Relaxed structures from a DFT study of the Σ51 (551)[1-10] symmetric tilt grain boundary in CsCl-type IrAl

They can include metastable forms and reference structures, such as a clean host or a free molecule. Learned potentials proposed many of the starting structures, and made any amorphous part.

One form of the boundary (60 Al and 60 Ir atoms), relaxed in r2SCAN:
120
Lattice="4.2336 0 0 2.1168 15.1169 0 0 0 25.9326" pbc="T T T"
Al 3.147 13.617 0.14
Ir 5.266 12.14 0.342
Al 3.157 10.672 0.566
Ir 5.276 9.21 0.776
Al 3.159 7.761 0.976
Ir 1.041 6.271 1.109
Al 3.155 4.764 1.326
Ir 1.034 3.278 1.468
Al 3.144 1.785 1.736
Ir 1.023 0.317 1.913
Al 5.267 13.909 2.208
Ir 3.154 12.423 2.389
Al 5.271 10.996 2.777
Ir 3.161 9.539 2.926
Al 5.277 8.117 3.139
Ir 3.161 6.598 3.215
Al 1.046 5.075 3.345
Ir 3.162 3.553 3.504
Al 1.021 2.035 3.812
Ir 3.179 0.577 4.047
Al 3.171 14.215 4.129
Ir 5.363 12.775 4.492
Ir 5.289 9.929 5.215
Al 3.15 5.307 5.348
Ir 1.047 6.882 5.32
Al 3.172 8.436 5.303
Ir 1.048 3.847 5.432
Al 3.202 11.734 5.625
Al 4.217 0.267 6.356
Al 2.104 1.824 6.36
Ir 4.21 14.282 6.359
Ir 3.181 3.836 7.292
Al 1.08 5.294 7.384
Ir 3.183 6.869 7.416
Al 5.293 8.373 7.421
Ir 3.173 9.868 7.581
Al 5.273 11.412 7.648
Ir 3.116 12.734 8.235
Al 5.289 14.205 8.575
Ir 1.039 0.547 8.684
Al 3.203 2.016 8.909
Ir 1.066 3.529 9.222
Al 3.183 5.047 9.386
Ir 1.07 6.571 9.527
Al 3.188 8.062 9.626
Ir 5.305 9.513 9.794
Al 3.198 10.967 10.005
Ir 5.321 12.403 10.325
Al 3.202 13.902 10.534
Ir 3.207 0.291 10.813
Al 1.085 1.764 10.996
Ir 3.195 3.251 11.257
Al 1.075 4.731 11.411
Ir 3.19 6.24 11.628
Al 5.308 7.715 11.783
Ir 3.192 9.178 11.96
Al 5.314 10.643 12.17
Ir 3.206 12.117 12.384
Al 5.323 13.601 12.598
Ir 3.212 15.106 12.849
Al 3.203 1.5 13.106
Ir 1.085 2.977 13.308
Al 3.194 4.445 13.532
Ir 1.074 5.907 13.742
Al 3.191 7.356 13.943
Ir 5.309 8.846 14.075
Al 3.195 10.353 14.292
Ir 5.317 11.839 14.434
Al 3.206 13.332 14.702
Ir 5.328 14.8 14.88
Al 1.084 1.208 15.174
Ir 3.197 2.694 15.356
Al 1.079 4.121 15.743
Ir 3.19 5.578 15.893
Al 1.073 7 16.106
Ir 3.19 8.519 16.181
Al 5.304 10.042 16.311
Ir 3.189 11.564 16.47
Al 5.33 13.082 16.778
Ir 3.171 14.54 17.013
Al 3.179 0.902 17.096
Ir 0.987 2.342 17.458
Ir 1.061 5.188 18.181
Al 3.179 6.681 18.269
Ir 5.303 8.235 18.286
Al 3.2 9.81 18.315
Ir 5.302 11.27 18.398
Al 3.148 3.383 18.592
Ir 2.14 0.835 19.325
Al 4.247 13.293 19.326
Al 2.134 14.85 19.322
Al 5.271 9.823 20.35
Ir 3.17 11.281 20.258
Al 1.058 6.744 20.387
Ir 3.167 8.248 20.382
Ir 3.177 5.249 20.548
Al 1.077 3.705 20.614
Ir 3.234 2.383 21.201
Al 1.061 0.912 21.541
Ir 5.311 14.57 21.65
Al 3.147 13.101 21.876
Ir 5.284 11.588 22.188
Al 3.168 10.07 22.353
Ir 5.281 8.546 22.493
Al 3.163 7.055 22.592
Ir 1.045 5.604 22.76
Al 3.152 4.15 22.972
Ir 1.03 2.714 23.292
Al 3.148 1.215 23.5
Ir 3.143 14.826 23.779
Al 5.265 13.353 23.963
Ir 3.155 11.866 24.223
Al 5.275 10.386 24.378
Ir 3.16 8.877 24.595
Al 1.043 7.402 24.749
Ir 3.158 5.939 24.927
Al 1.037 4.474 25.137
Ir 3.144 3 25.351
Al 1.028 1.516 25.565
Ir 3.139 0.011 25.815

One form of the boundary (60 Al and 60 Ir atoms), relaxed in r2SCAN:
120
Lattice="4.2336 0 0 2.1168 15.1169 0 0 0 25.8287" pbc="T T T"
Al 1.621 10.569 0.104
Ir 3.716 9.092 0.316
Al 1.587 7.617 0.53
Ir 3.702 6.118 0.727
Al 1.605 4.632 0.957
Ir 3.747 3.152 1.156
Al 1.658 1.674 1.366
Ir 3.792 0.198 1.557
Al 3.808 13.801 1.815
Ir 5.928 12.323 1.972
Al 3.76 10.854 2.257
Ir 1.61 9.391 2.405
Al 3.684 7.938 2.626
Ir 1.534 6.427 2.783
Al 3.669 4.922 3.047
Ir 1.588 3.444 3.238
Al 3.774 1.968 3.495
Ir 1.71 0.523 3.656
Al 5.972 14.143 3.82
Ir 3.892 12.628 4.022
Ir 3.633 9.642 4.527
Al 1.573 11.048 4.575
Ir 3.499 6.722 4.836
Al 1.419 8.234 4.789
Al 1.398 5.237 5.074
Ir 3.684 3.733 5.324
Ir 3.991 0.876 5.808
Al 1.774 2.309 5.809
Al 4.066 14.44 5.915
Ir 1.993 13.05 5.981
Al 3.057 5.481 6.981
Ir 5.16 6.963 7.02
Al 2.966 8.442 6.965
Ir 4.905 9.91 7.316
Al 2.743 11.219 7.44
Ir 4.463 12.911 7.933
Al 2.381 14.394 8.053
Ir 2.403 0.769 8.178
Al 0.358 2.23 8.174
Ir 2.628 3.638 8.617
Al 4.867 5.122 8.824
Ir 2.756 6.65 9.131
Al 4.819 8.156 9.215
Ir 2.645 9.592 9.474
Al 4.701 11.07 9.628
Ir 2.488 12.557 9.934
Al 4.62 14.072 10.098
Ir 0.413 0.441 10.319
Al 2.569 1.895 10.485
Ir 0.504 3.362 10.715
Al 2.649 4.829 10.905
Ir 4.787 6.333 11.159
Al 2.657 7.821 11.366
Ir 4.75 9.3 11.563
Al 2.601 10.783 11.756
Ir 4.679 12.259 11.995
Al 2.557 13.746 12.167
Ir 2.56 0.12 12.407
Al 0.453 1.612 12.62
Ir 2.586 3.078 12.806
Al 4.73 4.548 13.018
Ir 2.635 6.025 13.231
Al 4.763 7.5 13.445
Ir 2.648 8.999 13.641
Al 4.745 10.485 13.871
Ir 2.604 11.965 14.07
Al 4.692 13.443 14.28
Ir 2.558 14.919 14.472
Al 2.542 1.316 14.73
Ir 0.422 2.794 14.886
Al 2.591 4.263 15.171
Ir 4.741 5.726 15.319
Al 2.666 7.179 15.541
Ir 4.817 8.69 15.697
Al 2.681 10.195 15.961
Ir 4.762 11.673 16.152
Al 2.577 13.149 16.41
Ir 4.64 14.594 16.571
Al 0.379 0.974 16.735
Ir 2.459 2.489 16.936
Ir 2.718 5.475 17.441
Al 4.777 4.069 17.49
Al 4.931 6.883 17.703
Ir 2.851 8.395 17.75
Al 4.952 9.88 17.989
Ir 2.666 11.384 18.238
Al 4.576 12.808 18.723
Ir 2.36 14.241 18.723
Al 2.284 0.677 18.83
Ir 4.358 2.067 18.895
Al 3.385 6.675 19.879
Ir 1.19 8.154 19.935
Al 3.293 9.636 19.896
Ir 1.445 5.207 20.23
Al 3.608 3.898 20.354
Ir 1.888 2.206 20.847
Al 3.969 0.723 20.968
Al 5.993 12.887 21.088
Ir 3.948 14.348 21.092
Ir 3.723 11.479 21.532
Al 1.483 9.995 21.738
Ir 3.594 8.467 22.045
Al 1.532 6.961 22.13
Ir 3.705 5.525 22.388
Al 1.649 4.047 22.542
Ir 3.863 2.56 22.849
Al 1.73 1.045 23.013
Ir 5.937 14.676 23.233
Al 3.782 13.222 23.399
Ir 5.847 11.755 23.629
Al 3.701 10.288 23.82
Ir 1.564 8.784 24.073
Al 3.693 7.296 24.28
Ir 1.6 5.817 24.478
Al 3.749 4.334 24.671
Ir 1.671 2.858 24.909
Al 3.794 1.371 25.081
Ir 3.79 14.997 25.321
Al 5.898 13.505 25.535
Ir 3.765 12.039 25.72

One form of the boundary (116 Al and 116 Ir atoms), relaxed in r2SCAN:
232
Lattice="8.4672 0 0 -2.1168 15.1169 0 0 0 25.1304" pbc="T T T"
Ir 1.033 13.612 0.167
Ir 5.256 13.614 0.178
Al -1.081 12.13 0.447
Al 3.144 12.139 0.411
Ir 5.265 10.665 0.638
Ir 1.037 10.682 0.666
Al -1.075 9.212 0.831
Al 3.145 9.216 0.822
Ir 5.27 7.719 0.941
Ir 1.036 7.705 0.964
Al 3.151 6.195 1.141
Al 7.384 6.195 1.151
Ir 1.032 4.705 1.265
Ir 5.265 4.7 1.273
Al 3.15 3.23 1.524
Al 7.368 3.216 1.559
Ir 1.018 1.759 1.716
Ir 5.264 1.767 1.722
Al 3.14 0.223 1.999
Al 7.371 0.272 2.032
Ir -1.084 13.902 2.215
Ir 3.134 13.889 2.209
Al 5.268 12.406 2.541
Al 1.024 12.494 2.677
Ir -1.073 10.997 2.781
Ir 3.145 11.003 2.78
Ir 3.153 8.043 3.049
Al 1.04 9.574 2.984
Al 5.272 9.568 2.974
Al 5.275 6.549 3.121
Ir -1.069 8.044 3.054
Al 1.034 6.505 3.188
Ir 3.157 4.99 3.324
Ir 7.378 4.99 3.331
Al 1.012 3.476 3.584
Al 5.242 3.428 3.748
Ir 3.117 1.983 3.76
Ir 7.363 2.035 3.944
Al 0.922 0.539 4.003
Al 5.284 0.521 3.958
Ir 5.278 14.128 4.265
Ir 1.026 14.349 4.389
Ir 5.285 11.366 5.011
Al -1.064 9.907 5.137
Al 3.173 9.906 5.131
Ir 1.052 11.408 5.065
Ir 5.273 5.381 5.208
Al 3.162 6.786 5.188
Al 7.41 6.762 5.187
Ir 1.052 8.336 5.157
Ir 5.293 8.356 5.15
Ir 1.071 5.25 5.284
Al 3.146 13.112 5.337
Al -1.061 13.335 5.551
Al 2.853 3.429 5.732
Al 6.804 0.478 6.061
Ir 4.447 1.325 6.118
Ir 1.799 1.114 6.154
Al 0.091 3.059 6.199
Al 5.434 3.58 6.772
Ir 7.414 5.222 7.108
Ir 3.227 5.342 7.167
Al 1.075 6.764 7.214
Al 5.321 6.784 7.208
Ir -1.044 8.334 7.247
Ir 3.185 8.366 7.248
Al 1.071 9.866 7.247
Al 5.308 9.87 7.235
Ir -1.039 11.375 7.397
Ir 3.193 11.399 7.379
Al 1.097 12.928 7.513
Al 5.314 12.903 7.463
Ir -1.07 14.298 8.045
Ir 3.304 14.384 7.992
Al 3.207 0.628 8.217
Al 7.502 0.65 8.513
Ir 1.055 2.062 8.604
Ir 5.374 2.038 8.673
Al 3.187 3.477 8.736
Al 7.457 3.502 8.825
Ir 1.09 5.03 9.079
Ir 5.317 5.018 9.093
Al 7.435 6.523 9.203
Al 3.196 6.566 9.251
Ir 1.075 8.079 9.347
Ir 5.318 8.065 9.348
Al -1.036 9.574 9.441
Al 3.2 9.577 9.442
Ir 1.088 11.046 9.587
Ir 5.316 11.033 9.587
Al -1.022 12.5 9.808
Al 3.202 12.521 9.767
Ir 1.098 13.965 10.11
Ir 5.325 13.919 10.168
Al 1.099 0.311 10.405
Al 5.321 0.28 10.423
Ir 3.199 1.785 10.663
Ir 7.442 1.809 10.737
Al 1.095 3.263 10.881
Al 5.311 3.267 10.902
Ir 3.205 4.746 11.124
Ir 7.431 4.753 11.14
Al 1.081 6.235 11.243
Al 5.319 6.238 11.279
Ir -1.035 7.746 11.438
Ir 3.199 7.752 11.447
Al 1.082 9.247 11.592
Al 5.319 9.239 11.584
Ir -1.029 10.716 11.741
Ir 3.202 10.721 11.732
Al 1.087 12.189 11.952
Al 5.325 12.168 11.975
Ir 3.206 13.644 12.222
Ir -1.023 13.651 12.23
Al 3.207 0.021 12.484
Al 7.442 0.023 12.501
Ir 1.094 1.503 12.743
Ir 5.317 1.505 12.732
Al 3.206 2.978 12.976
Al 7.431 2.987 13.012
Ir 5.314 4.435 13.231
Ir 1.086 4.452 13.203
Al 3.205 5.901 13.388
Al 7.425 5.905 13.397
Ir 1.081 7.398 13.506
Ir 5.314 7.412 13.529
Al -1.034 8.922 13.716
Al 3.199 8.922 13.706
Ir 1.086 10.417 13.839
Ir 5.319 10.412 13.83
Al -1.017 11.901 14.125
Al 3.201 11.887 14.09
Ir 1.087 13.35 14.287
Ir 5.333 13.358 14.281
Al -1.02 14.845 14.597
Al 3.211 14.894 14.564
Ir 3.216 1.227 14.774
Ir 7.435 1.215 14.78
Al 1.083 2.711 15.107
Al 5.326 2.623 15.243
Ir 3.206 4.113 15.345
Ir 7.423 4.12 15.346
Al 1.078 5.549 15.539
Al 5.311 5.543 15.549
Ir 3.197 7.074 15.614
Ir 7.419 7.073 15.619
Al 1.075 8.568 15.687
Al 5.316 8.612 15.753
Ir -1.028 10.127 15.896
Ir 3.193 10.127 15.89
Al 5.339 11.641 16.149
Al 1.108 11.689 16.313
Ir 3.234 13.134 16.325
Ir -1.013 13.082 16.509
Al 1.066 14.596 16.524
Al 5.429 14.578 16.569
Ir 1.072 0.989 16.83
Ir 5.324 0.768 16.955
Ir 5.298 3.709 17.63
Ir 1.065 3.75 17.576
Al 3.178 5.211 17.696
Al 7.414 5.21 17.703
Ir 1.057 6.761 17.715
Ir 5.298 6.781 17.723
Al 3.188 8.331 17.753
Al -1.06 8.355 17.753
Ir 1.077 9.736 17.773
Ir 5.28 9.867 17.849
Al 3.204 2.005 17.902
Al 7.412 1.782 18.116
Al 3.498 11.688 18.297
Al -0.454 14.639 18.626
Ir 1.903 13.792 18.683
Ir 4.552 14.003 18.72
Al 6.259 12.058 18.765
Al 0.916 11.537 19.337
Ir 3.124 9.775 19.732
Ir -1.064 9.895 19.674
Al 1.042 5.247 19.801
Al 5.28 5.251 19.812
Ir 3.165 6.751 19.814
Ir 7.394 6.783 19.812
Al 1.03 8.333 19.773
Al 5.275 8.353 19.779
Ir 3.158 3.718 19.945
Al 1.037 2.214 20.028
Ir 7.39 3.742 19.962
Al 5.253 2.189 20.079
Ir 3.046 0.733 20.557
Ir 7.421 0.819 20.61
Al 3.143 14.489 20.783
Al -1.152 14.467 21.079
Ir 0.977 13.079 21.238
Ir 5.296 13.055 21.169
Al 3.163 11.64 21.301
Al -1.107 11.615 21.39
Ir 5.261 10.087 21.644
Ir 1.033 10.099 21.658
Al -1.085 8.594 21.769
Al 3.155 8.551 21.816
Ir 5.276 7.038 21.912
Ir 1.033 7.052 21.913
Al 3.15 5.54 22.007
Al 7.386 5.543 22.007
Ir 1.034 4.084 22.153
Ir 5.262 4.071 22.153
Al 3.149 2.596 22.332
Al 7.373 2.617 22.373
Ir 1.025 1.198 22.734
Ir 5.252 1.152 22.675
Al 1.03 14.836 22.988
Al 5.252 14.806 22.97
Ir 3.152 13.332 23.228
Ir -1.092 13.308 23.302
Al 5.255 11.854 23.446
Al 1.039 11.85 23.468
Ir -1.081 10.364 23.706
Ir 3.145 10.371 23.69
Al 1.032 8.879 23.845
Al 5.27 8.882 23.809
Ir 3.152 7.365 24.013
Ir 7.385 7.371 24.004
Al 1.031 5.878 24.149
Al 5.268 5.87 24.157
Ir 3.148 4.396 24.298
Ir 7.379 4.401 24.306
Al 1.025 2.949 24.54
Al 5.263 2.928 24.517
Ir 3.144 1.473 24.787
Ir 7.374 1.466 24.795
Al 3.143 15.096 25.049
Al -1.091 15.094 25.067

The cleaved cell (116 Al and 116 Ir atoms), relaxed in r2SCAN:
232
Lattice="8.4672 0 0 -2.1168 15.1169 0 0 0 38.14" pbc="T T F"
Al 1.05 1.039 6.867
Ir 3.095 2.52 7.106
Ir 7.471 2.524 7.104
Al 1.052 3.993 7.074
Al 5.281 3.95 7.08
Al 1.044 6.866 7.449
Al 5.286 6.869 7.449
Ir 3.171 5.403 7.506
Ir 7.392 5.401 7.501
Al 1.058 9.762 7.845
Al 5.271 9.767 7.843
Ir -1.069 8.289 7.894
Ir 3.167 8.273 7.892
Ir -1.071 11.222 8.243
Al 1.034 12.712 8.216
Al 5.293 12.71 8.219
Ir 3.162 11.229 8.26
Al 3.223 0.527 8.624
Al 7.343 0.529 8.628
Ir -1.067 14.234 8.563
Ir 3.166 14.133 8.66
Ir 5.283 2.058 8.997
Ir 1.051 2.087 9.137
Al 3.164 3.583 9.273
Al 7.401 3.582 9.272
Ir 5.281 5.046 9.545
Ir 1.048 5.04 9.554
Al 3.164 6.531 9.689
Al 7.397 6.531 9.682
Ir 1.047 7.982 9.951
Ir 5.281 7.985 9.95
Al 3.163 9.474 10.049
Al -1.069 9.479 10.051
Ir 1.046 10.943 10.299
Ir 5.282 10.943 10.3
Al -1.07 12.431 10.41
Al 3.165 12.431 10.438
Ir 1.03 13.928 10.687
Ir 5.304 13.924 10.685
Al 1.048 0.268 10.842
Al 5.283 0.285 10.828
Ir 3.166 1.766 11.122
Ir 7.404 1.764 11.118
Al 5.283 3.211 11.292
Al 1.047 3.258 11.369
Ir 3.169 4.724 11.623
Ir 7.392 4.724 11.618
Al 1.046 6.2 11.796
Al 5.28 6.197 11.786
Ir -1.072 7.677 12.012
Ir 3.163 7.675 12.018
Al 1.046 9.166 12.16
Al 5.279 9.173 12.169
Ir -1.072 10.655 12.352
Ir 3.162 10.653 12.357
Al 1.045 12.148 12.514
Al 5.279 12.147 12.522
Ir -1.071 13.632 12.748
Ir 3.167 13.635 12.743
Al 3.166 0.013 12.968
Al 7.395 0.002 12.966
Ir 1.044 1.479 13.203
Ir 5.291 1.474 13.204
Al 3.169 2.933 13.453
Al 7.393 2.932 13.452
Ir 1.039 4.395 13.727
Ir 5.286 4.392 13.713
Al 3.161 5.854 13.92
Al 7.397 5.866 13.905
Ir 5.277 7.346 14.075
Ir 1.044 7.353 14.087
Al -1.073 8.871 14.261
Al 3.159 8.876 14.271
Ir 1.039 10.368 14.394
Ir 5.279 10.376 14.412
Al -1.082 11.87 14.625
Al 3.161 11.864 14.63
Ir 1.039 13.337 14.777
Ir 5.27 13.339 14.8
Al -1.069 14.847 15.048
Al 3.145 14.837 15.08
Ir 3.162 1.188 15.265
Ir 7.398 1.191 15.292
Al 1.07 2.614 15.679
Al 5.26 2.619 15.66
Ir 3.161 4.082 15.846
Ir 7.397 4.067 15.871
Al 5.274 5.52 16.05
Al 1.048 5.513 16.066
Ir 3.153 7.034 16.16
Ir 7.398 7.028 16.154
Al 5.27 8.547 16.255
Al 1.041 8.58 16.297
Ir -1.081 10.109 16.435
Ir 3.161 10.097 16.435
Al 1.025 11.621 16.661
Al 5.225 11.663 16.8
Ir -1.152 13.1 16.865
Ir 3.06 13.066 16.896
Al 1.05 14.535 17.077
Al 5.134 14.526 17.066
Ir 0.987 0.766 17.384
Ir 5.188 0.892 17.444
Al 7.414 2.217 17.914
Ir 1.066 3.693 18.115
Ir 5.267 3.738 18.095
Al 3.162 5.21 18.222
Al 7.393 5.203 18.239
Ir 5.277 6.748 18.243
Ir 1.044 6.754 18.252
Al -1.055 8.313 18.28
Al 3.174 8.335 18.279
Ir 5.308 9.77 18.333
Ir 1.044 9.863 18.381
Al 3.02 1.747 18.631
Al -0.7 11.665 18.807
Al 2.099 12.096 19.283
Ir 0.182 13.992 19.28
Ir 4.01 13.993 19.286
Al 6.329 14.536 19.285
Al 4.893 11.666 19.763
Al 5.408 1.755 19.938
Ir -1.111 9.769 20.241
Ir 3.151 9.864 20.194
Al 1.034 5.207 20.344
Ir 7.384 6.738 20.336
Ir 3.149 6.766 20.332
Al 1.023 8.331 20.302
Al 5.249 8.315 20.297
Al 5.267 5.211 20.357
Ir 3.161 3.749 20.481
Ir 7.362 3.694 20.463
Al 1.015 2.228 20.661
Ir 3.239 0.906 21.121
Ir 7.441 0.775 21.178
Al -0.938 14.536 21.498
Al 3.145 14.546 21.488
Ir 1.137 13.072 21.662
Ir 5.348 13.11 21.696
Al -1.029 11.667 21.771
Al 3.172 11.628 21.906
Ir 1.034 10.097 22.134
Ir 5.277 10.114 22.133
Al -1.072 8.548 22.321
Al 3.153 8.578 22.285
Ir 1.037 7.02 22.426
Ir 5.268 7.043 22.427
Al 3.155 5.53 22.535
Al 7.381 5.515 22.527
Ir 1.034 4.071 22.71
Ir 5.265 4.093 22.735
Al 3.169 2.631 22.914
Al 7.359 2.623 22.896
Ir 1.033 1.202 23.269
Ir 5.267 1.202 23.296
Al 1.052 14.847 23.481
Al 5.265 14.86 23.515
Ir 3.159 13.349 23.781
Ir -1.071 13.352 23.758
Al 1.036 11.873 23.929
Al 5.28 11.881 23.936
Ir -1.082 10.382 24.151
Ir 3.157 10.373 24.17
Al 1.039 8.877 24.301
Al 5.267 8.875 24.311
Ir 3.151 7.349 24.504
Ir 7.384 7.349 24.501
Al 1.038 5.862 24.696
Al 5.263 5.852 24.684
Ir 3.143 4.398 24.876
Ir 7.389 4.395 24.864
Al 1.033 2.945 25.128
Al 5.264 2.947 25.128
Ir 3.138 1.491 25.357
Ir 7.386 1.493 25.356
Al 1.033 0.02 25.596
Al 5.267 0.031 25.592
Ir 1.031 13.647 25.804
Ir 5.269 13.648 25.81
Al -1.08 12.159 26.03
Al 3.152 12.158 26.037
Ir 1.035 10.666 26.2
Ir 5.269 10.667 26.203
Al -1.083 9.18 26.394
Al 3.152 9.172 26.405
Ir 1.036 7.684 26.559
Ir 5.263 7.681 26.56
Al 7.383 6.202 26.78
Al 3.149 6.168 26.85
Ir 1.028 4.711 26.991
Ir 5.268 4.711 26.987
Al 3.147 3.237 27.294
Al 7.382 3.222 27.281
Ir 1.009 1.779 27.437
Ir 5.282 1.78 27.433
Al 3.149 0.295 27.696
Al 7.383 0.295 27.724
Ir -1.087 13.934 27.856
Ir 3.149 13.937 27.854
Al 1.033 12.457 28.126
Al 5.269 12.461 28.126
Ir -1.083 10.962 28.244
Ir 3.151 10.962 28.249
Al 1.033 9.497 28.494
Al 5.268 9.497 28.496
Ir -1.084 7.998 28.62
Ir 3.15 8.003 28.628
Al 1.031 6.536 28.871
Al 5.268 6.539 28.873
Ir 7.381 5.036 28.995
Ir 3.148 5.012 29.124
Ir 3.145 1.987 29.472
Al 1.087 3.485 29.509
Al 5.208 3.487 29.508
Ir 7.378 2.084 29.57
Al 1.02 0.578 29.933
Al 5.275 0.576 29.93
Ir 1.03 14.215 29.896
Ir 5.263 14.21 29.909
Ir 1.037 11.249 30.289
Ir 5.27 11.26 30.288
Al -1.075 12.748 30.312
Al 3.142 12.751 30.314
Ir 1.038 8.35 30.664
Ir 5.26 8.356 30.669
Al -1.085 9.824 30.716
Al 3.153 9.827 30.715
Ir 0.963 5.474 31.031
Ir 5.335 5.479 31.032
Al 3.149 6.892 31.075
Al 7.384 6.941 31.091
Al 7.378 3.998 31.273
